Ru6ZnGaSn4 (P6/mmm)

Ru6ZnGaSn4 was built from Co3GaGe2 (P6/mmm; itself a constructed crystal) by replacing 50% of the Ga by Zn in an ordered pattern, then replacing Ge by Sn, then replacing Co by Ru.

How was it computed?
Structure relaxed by PBEsol in our DFT code. Also run on that structure: rMS-RPBEl (VASP). Relaxed separately: the machine-learned potential MACE-MPA-0.

Computing times, on virtual CPUs of a shared AMD EPYC server
Method | k-points | One run
PBEsol (our DFT code) | 7×7×4 | 1.7 min on 1 CPU
rMS-RPBEl (VASP) | 7×7×4 | not given
r2SCAN (our DFT code) | 7×7×4 | 86 s on 1 CPU
MACE-MPA-0 | n/a | under 1 s on 1 CPU
PBEsol+DMFT (w2dynamics) | 8×8×4 | not given
One run is the wall time to compute the 12-atom cell from scratch, at fixed geometry with those k-points, plus any analysis of its bands, orbitals and charges, which differs between methods. DMFT's k-points and times are for primitive cells, which can have fewer atoms, and one run covers its bands and all the iterations of its loop.

A machine-learned potential finds that this structure, once disturbed, distorts and gains at least 36 meV per atom. rMS-RPBEl is a regularised meta-GGA “made simple”, meant for molecules on metals. Bulk Ru6ZnGaSn4 was computed with parallel spins. At its relaxed geometry under PBEsol, the lower of two antiparallel starts ends within 15 meV per magnetic atom, so the true order is left open.

What does the calculation predict?
Method | Formation energy (eV/atom) | Spin moment per atom (μB) | Volume per atom (Å³) | Bulk modulus (GPa)
PBEsol | 0.099 | 0.20 | 18.54 | n/a
MACE-MPA-0 | 0.110 | n/a | 18.87 | 133
rMS-RPBEl | n/a | 0.38 | n/a | n/a

It has no band gap in PBEsol, and the states at the Fermi level are mainly Ru d. r2SCAN in our DFT code disagrees on the spin moment per atom, giving 0.55 μB. Dynamical mean-field theory (PBEsol+DMFT in w2dynamics; U = 4.7 eV and J = 0.62 eV on Ru d) describes the paramagnet at 600 K. Such results depend on U and J. The paramagnet is a Fermi liquid. It has a mass enhancement of 1.4 and no large unscreened d moment.

What is known of its stability?
At 0 K, PBEsol finds it unstable, with imaginary vibration at the zone centre (down to 107i cm⁻¹). In PBEsol it is unstable against its elements.

Where are the atoms?
{"space_group": "P6/mmm (No. 191)", "abc_angstrom": [5.382, 5.382, 8.87], "angles": [90, 90, 120], "sites": [["Ru", "3f", 0, 0.5, 0], ["Ru", "3g", 0, 0.5, 0.5], ["Zn", "1a", 0, 0, 0], ["Ga", "1b", 0, 0, 0.5], ["Sn", "4h", 0.3333, 0.6667, 0.2501]]}